Relaxed structures: P63/mmc PdTe(0001) on Imm2 Cu2SnTe3(010)

7 cells of PdTe(0001) on 4 of Cu2SnTe3(010), with [1-100] along [10-1]; the film is strained by +4.6% and −4.7% in the plane and +0.6% along its normal. The learned potential PET-MAD placed the film on the substrate, for up to three pairs of terminations. DFT then relaxed up to 6 Å on each side of the interface, with the rest of the substrate held and the rest of the film rigid, and the same atoms of each slab alone.

The interface (16 Cu, 35 Pd, 8 Sn and 59 Te atoms), relaxed in r2SCAN+rVV10:
118
Lattice="4.3494 6.0386 0 -13.0481 6.0386 0 0 0 40.32" pbc="T T F"
Te -6.535 4.525 7.318
Te -2.185 4.525 7.318
Te 2.164 4.525 7.318
Te -6.535 10.563 7.318
Cu -8.708 5.583 8.026
Cu -4.359 5.583 8.026
Cu -0.01 5.583 8.026
Cu -8.708 11.622 8.026
Sn -6.532 3.203 9.721
Sn -2.182 3.203 9.721
Sn 2.167 3.203 9.721
Sn -6.532 9.242 9.721
Te -0.007 1.366 9.766
Te -8.706 7.404 9.766
Te -4.356 7.404 9.766
Te -0.007 7.404 9.766
Cu 0 0.004 11.953
Cu -8.698 6.043 11.953
Cu -4.349 6.043 11.953
Cu 0 6.043 11.953
Te -6.524 4.703 12.072
Te -2.175 4.703 12.072
Te 2.175 4.703 12.072
Te -6.524 10.741 12.072
Te 0.012 1.689 13.85
Cu -2.207 2.956 13.948
Te -8.667 7.693 13.914
Te -4.317 7.654 13.914
Cu -6.486 8.942 13.853
Cu -10.842 9.02 13.94
Te -0.016 7.628 14.034
Cu -6.509 3.022 14.056
Te -6.269 10.652 15.804
Te -2.028 4.392 16.107
Te 2.221 4.377 16.111
Sn -4.431 5.91 16.099
Sn 0.069 0.154 16.182
Te -6.947 4.466 16.263
Sn -8.828 6.798 16.623
Sn 0.1 6.456 16.688
Cu -5.636 9.42 17.871
Cu -2.155 3.044 18.222
Cu -10.358 8.994 18.172
Te 0.204 1.979 18.48
Te -4.516 7.247 18.594
Cu -7.568 3.647 18.735
Te -4.828 3.052 18.867
Te -7.904 10.024 19.058
Pd -2.152 7.143 20.007
Pd -5.896 5.319 20.081
Pd -0.041 0.125 20.347
Pd 1.287 3.868 20.253
Pd -9.229 8.159 20.326
Pd -5.502 9.801 20.407
Pd -2.965 2.672 20.624
Te 0.197 6.349 20.936
Te -6.756 7.532 21.41
Te -7.306 3.523 21.464
Te -3.371 5.216 21.553
Te -10.379 6.108 21.625
Te -0.51 2.448 21.709
Te -9.765 10.323 21.901
Pd -1.898 7.098 22.93
Pd -5.823 5.524 22.998
Pd 0.908 4.757 23.06
Pd -12.623 6.395 23.129
Pd -8.845 7.98 23.118
Pd -5.043 10.017 23.123
Pd -2.597 3.141 23.224
Te -4.988 3.255 24.449
Te -4.291 7.584 24.379
Te 2.432 6.727 24.515
Te -7.41 10.14 24.538
Te -1.242 5.055 24.617
Te -8.035 5.859 24.572
Te -11.189 8.425 24.585
Pd -2.634 2.998 25.94
Pd 1.094 4.723 25.94
Pd -5.74 5.586 25.94
Pd -12.575 6.449 25.94
Pd -2.012 7.311 25.94
Pd -8.847 8.174 25.94
Pd -5.119 9.899 25.94
Te -0.31 2.706 27.375
Te -7.145 3.569 27.375
Te -3.417 5.294 27.375
Te -10.252 6.157 27.375
Te 0.311 7.02 27.375
Te -6.524 7.882 27.375
Te -9.63 10.47 27.375
Pd -2.652 2.991 28.807
Pd 1.076 4.716 28.807
Pd -5.759 5.579 28.807
Pd -12.594 6.441 28.807
Pd -2.031 7.304 28.807
Pd -8.866 8.167 28.807
Pd -5.138 9.892 28.807
Te -4.975 3.284 30.273
Te -1.247 5.01 30.273
Te -8.081 5.872 30.273
Te 2.482 6.735 30.273
Te -4.353 7.598 30.273
Te -11.188 8.46 30.273
Te -7.46 10.186 30.273
Pd -2.652 2.992 31.701
Pd 1.076 4.718 31.701
Pd -5.759 5.58 31.701
Pd -12.593 6.443 31.701
Pd -2.031 7.306 31.701
Pd -8.865 8.168 31.701
Pd -5.137 9.893 31.701
Te -0.301 2.709 32.966
Te -7.136 3.572 32.966
Te -3.408 5.297 32.966
Te -10.242 6.16 32.966
Te 0.32 7.023 32.966
Te -6.514 7.885 32.966
Te -9.621 10.473 32.966

The strained slab of P63/mmc PdTe(0001) alone (35 Pd and 35 Te atoms), relaxed in r2SCAN+rVV10:
70
Lattice="4.3494 6.0386 0 -13.0481 6.0386 0 0 0 25.6" pbc="T T F"
Te -1.43 0.752 6.75
Te -4.53 3.338 6.757
Te -0.797 5.053 6.783
Te -7.629 5.917 6.763
Te -3.914 7.645 6.771
Te -10.733 8.503 6.78
Te -7.024 10.238 6.763
Pd -0.111 2.747 7.778
Pd -6.947 3.619 7.773
Pd -3.222 5.347 7.777
Pd -10.049 6.198 7.777
Pd 0.506 7.082 7.77
Pd -6.336 7.942 7.772
Pd -9.441 10.539 7.771
Pd -2.521 3.045 9.065
Pd 1.193 4.774 9.061
Pd -5.637 5.637 9.061
Pd -12.456 6.488 9.069
Pd -1.903 7.356 9.066
Pd -8.75 8.229 9.059
Pd -5.005 9.936 9.068
Te -4.934 3.338 10.395
Te -1.209 5.062 10.406
Te -8.044 5.927 10.396
Te 2.523 6.785 10.394
Te -4.314 7.646 10.404
Te -11.152 8.515 10.404
Te -7.419 10.233 10.401
Pd -2.637 3.041 11.867
Pd 1.091 4.766 11.867
Pd -5.744 5.629 11.867
Pd -12.579 6.491 11.867
Pd -2.016 7.354 11.867
Pd -8.851 8.217 11.867
Pd -5.123 9.942 11.867
Te -0.314 2.749 13.303
Te -7.149 3.612 13.303
Te -3.421 5.337 13.303
Te -10.256 6.2 13.303
Te 0.307 7.062 13.303
Te -6.527 7.925 13.303
Te -9.634 10.513 13.303
Pd -2.656 3.033 14.735
Pd 1.072 4.759 14.735
Pd -5.763 5.621 14.735
Pd -12.598 6.484 14.735
Pd -2.035 7.347 14.735
Pd -8.87 8.209 14.735
Pd -5.142 9.935 14.735
Te -4.978 3.327 16.201
Te -1.25 5.052 16.201
Te -8.085 5.915 16.201
Te 2.478 6.778 16.201
Te -4.357 7.64 16.201
Te -11.192 8.503 16.201
Te -7.464 10.228 16.201
Pd -2.656 3.035 17.628
Pd 1.072 4.76 17.628
Pd -5.763 5.623 17.628
Pd -12.597 6.486 17.628
Pd -2.035 7.348 17.628
Pd -8.869 8.211 17.628
Pd -5.141 9.936 17.628
Te -0.305 2.752 18.894
Te -7.139 3.615 18.894
Te -3.411 5.34 18.894
Te -10.246 6.203 18.894
Te 0.317 7.065 18.894
Te -6.518 7.928 18.894
Te -9.625 10.516 18.894

The interface (16 Cu, 35 Pd, 8 Sn and 59 Te atoms), relaxed in r2SCAN+rVV10:
118
Lattice="4.3494 6.0386 0 -13.0481 6.0386 0 0 0 40.32" pbc="T T F"
Te -6.535 4.525 6.896
Te -2.185 4.525 6.896
Te 2.164 4.525 6.896
Te -6.535 10.563 6.896
Cu -8.708 5.583 7.604
Cu -4.359 5.583 7.604
Cu -0.01 5.583 7.604
Cu -8.708 11.622 7.604
Te -0.007 1.366 9.344
Sn -6.532 3.203 9.299
Sn -2.182 3.203 9.299
Sn 2.167 3.203 9.299
Te -8.706 7.404 9.344
Te -4.356 7.404 9.344
Te -0.007 7.404 9.344
Sn -6.532 9.242 9.299
Cu 0 0.004 11.531
Cu -8.698 6.043 11.531
Cu -4.349 6.043 11.531
Cu 0 6.043 11.531
Te -6.524 4.703 11.651
Te -2.175 4.703 11.651
Te 2.175 4.703 11.651
Te -6.524 10.741 11.651
Te -4.352 7.749 13.438
Te -0.018 7.776 13.379
Te 0.026 1.652 13.47
Cu -2.15 2.987 13.547
Te -8.679 7.713 13.462
Cu -10.857 9.034 13.55
Cu -6.539 3.076 13.655
Cu -6.526 9.105 13.669
Te -2.167 4.355 15.717
Te 2.127 4.463 15.671
Sn -4.343 6.201 15.731
Sn -0.062 6.294 15.714
Sn 0.043 0.161 15.839
Sn -8.726 6.151 15.775
Te -6.513 4.345 15.923
Te -6.527 10.295 15.986
Cu -10.926 8.802 17.479
Cu -2.184 2.648 17.566
Te -4.206 7.607 18.095
Te -8.742 7.734 18.083
Te 0.016 1.624 18.22
Cu -6.507 3.148 18.24
Te -0.054 7.672 18.152
Cu -6.435 8.784 18.16
Te -6.722 4.207 20.649
Te -6.189 8.728 20.831
Te -2.984 5.998 20.925
Te -9.28 11.206 20.913
Te 0.079 3.522 20.964
Te -9.893 6.911 20.954
Te -3.625 1.75 21.119
Pd -7.503 6.619 22.07
Pd -3.782 8.359 22.077
Pd -1.237 1.459 22.217
Pd -4.435 4.076 22.165
Pd -10.603 9.226 22.206
Pd -6.932 10.948 22.189
Pd -0.688 5.781 22.275
Te -8.925 4.619 23.548
Te -5.216 6.364 23.52
Te -2.119 3.784 23.633
Te -11.986 7.2 23.614
Te -1.516 8.095 23.624
Te -8.307 8.919 23.626
Te 1.68 5.486 23.653
Pd -7.514 6.633 25.021
Pd -3.83 8.355 25.03
Pd -1.293 1.47 25.076
Pd -4.431 4.093 25.062
Pd -0.662 5.812 25.1
Pd -10.601 9.245 25.085
Pd -6.883 10.973 25.07
Te -3.626 1.784 26.49
Te 0.102 3.509 26.49
Te -6.733 4.372 26.49
Te -3.005 6.097 26.49
Te -9.839 6.96 26.49
Te -6.111 8.685 26.49
Te -9.218 11.273 26.49
Pd -1.303 1.491 27.926
Pd -4.41 4.079 27.926
Pd -0.682 5.805 27.926
Pd -7.516 6.667 27.926
Pd -3.789 8.393 27.926
Pd -10.623 9.255 27.926
Pd -6.895 10.98 27.926
Te -2.096 3.796 29.379
Te -8.931 4.658 29.379
Te 1.632 5.521 29.379
Te -5.203 6.384 29.379
Te -12.038 7.246 29.379
Te -1.475 8.109 29.379
Te -8.31 8.972 29.379
Pd -1.376 1.468 30.731
Pd -4.482 4.056 30.731
Pd -0.754 5.782 30.731
Pd -7.589 6.644 30.731
Pd -3.861 8.37 30.731
Pd -10.696 9.232 30.731
Pd -6.968 10.958 30.731
Te -3.27 2.321 32.531
Te 0.458 4.046 32.531
Te -6.377 4.909 32.531
Te -2.649 6.634 32.531
Te -9.484 7.497 32.531
Te -5.756 9.222 32.531
Te -8.862 11.81 32.531
Pd -0.87 2.065 33.402
Pd -3.976 4.653 33.402
Pd -10.811 5.516 33.402
Pd -0.248 6.379 33.402
Pd -7.083 7.241 33.402
Pd -3.355 8.967 33.402
Pd -10.19 9.829 33.402

The strained slab of P63/mmc PdTe(0001) alone (35 Pd and 35 Te atoms), relaxed in r2SCAN+rVV10:
70
Lattice="4.3494 6.0386 0 -13.0481 6.0386 0 0 0 25.6" pbc="T T F"
Te -3.661 1.734 6.577
Te 0.068 3.459 6.577
Te -6.767 4.322 6.578
Te -3.039 6.047 6.578
Te -9.874 6.91 6.578
Te -6.146 8.635 6.578
Te -9.252 11.224 6.577
Pd -1.302 1.453 7.838
Pd -4.409 4.04 7.837
Pd -0.681 5.766 7.837
Pd -7.516 6.629 7.838
Pd -3.787 8.354 7.837
Pd -10.622 9.217 7.837
Pd -6.894 10.942 7.837
Te -2.095 3.752 9.241
Te -8.93 4.615 9.241
Te 1.633 5.478 9.241
Te -5.202 6.34 9.241
Te -12.036 7.203 9.241
Te -1.474 8.065 9.241
Te -8.308 8.928 9.241
Pd -1.295 1.473 10.712
Pd -4.403 4.06 10.712
Pd -0.674 5.786 10.712
Pd -7.509 6.649 10.712
Pd -3.781 8.374 10.712
Pd -10.616 9.237 10.712
Pd -6.888 10.963 10.712
Te -3.636 1.775 12.139
Te 0.092 3.5 12.139
Te -6.743 4.363 12.139
Te -3.015 6.088 12.139
Te -9.85 6.951 12.139
Te -6.122 8.676 12.139
Te -9.228 11.264 12.139
Pd -1.313 1.482 13.576
Pd -4.42 4.07 13.576
Pd -0.692 5.796 13.576
Pd -7.527 6.658 13.576
Pd -3.799 8.383 13.576
Pd -10.634 9.246 13.576
Pd -6.905 10.972 13.576
Te -2.107 3.787 15.028
Te -8.941 4.649 15.028
Te 1.621 5.512 15.028
Te -5.213 6.375 15.028
Te -12.048 7.237 15.028
Te -1.485 8.1 15.028
Te -8.32 8.963 15.028
Pd -1.386 1.459 16.38
Pd -4.493 4.047 16.38
Pd -0.765 5.773 16.38
Pd -7.599 6.635 16.38
Pd -3.871 8.361 16.38
Pd -10.706 9.223 16.38
Pd -6.978 10.948 16.38
Te -3.28 2.312 18.18
Te 0.448 4.037 18.18
Te -6.387 4.9 18.18
Te -2.659 6.625 18.18
Te -9.494 7.488 18.18
Te -5.766 9.213 18.18
Te -8.873 11.801 18.18
Pd -0.88 2.056 19.051
Pd -3.987 4.644 19.051
Pd -10.821 5.507 19.051
Pd -0.259 6.37 19.051
Pd -7.093 7.232 19.051
Pd -3.365 8.958 19.051
Pd -10.2 9.82 19.051
